Relaxed point defects in MgSc4Sb4Te (Immm)

Each is one defect in a periodic cell, named by the atoms that it adds and removes. Nearby atoms may have rearranged, and its site needn't be the most stable one. Unless it was free, the lattice is the bulk crystal's, which may come from another functional.

One interstitial H atom (HMg4Sb16Sc16Te4), relaxed in r2SCAN+rVV10 with the lattice free:
41
Lattice="8.3013 5.8699 -0.0013 8.3013 -5.8699 -0.0013 2.077 8.8049 -10.4737" pbc="T T T"
Te 10.385 5.831 -10.451
Mg 10.354 8.801 -10.457
Te 6.227 11.735 -10.472
Te 10.378 11.771 -10.456
Sb 8.303 2.932 -8.382
H 10.647 2.931 -8.354
Sb 4.224 8.801 -8.397
Sb 8.225 8.801 -8.383
Sb 12.467 8.801 -8.389
Sc 4.171 5.816 -8.291
Sc 8.287 5.878 -8.28
Sc 12.469 5.916 -8.283
Sc 16.584 5.854 -8.29
Sc 6.232 2.932 -6.291
Sc 10.369 2.933 -6.251
Sb 2.078 5.868 -6.294
Sb 6.22 5.865 -6.258
Sb 10.383 5.865 -6.28
Sb 14.53 5.868 -6.26
Sc 10.362 8.8 -6.33
Sc 14.533 2.931 -6.226
Sc 8.321 -0.002 -4.179
Sc 12.419 -0.007 -4.177
Sb 4.137 2.93 -4.214
Sb 8.292 2.933 -4.193
Sb 12.446 2.932 -4.182
Sc 8.304 5.865 -4.173
Sc 12.453 5.87 -4.165
Sb 8.318 8.8 -4.196
Sc 2.083 2.938 -2.173
Sc 6.215 2.931 -2.186
Sc 10.369 2.925 -2.169
Sc 14.538 2.932 -2.177
Sb 6.265 -0.003 -2.126
Sb 10.356 -0.004 -2.091
Sb 6.189 5.866 -2.149
Sb 10.376 5.866 -2.12
Mg 4.198 -0.004 -0.153
Mg 8.234 5.866 -0.18
Mg 12.444 -0.003 -0.058
Te 4.155 -2.937 -0.001
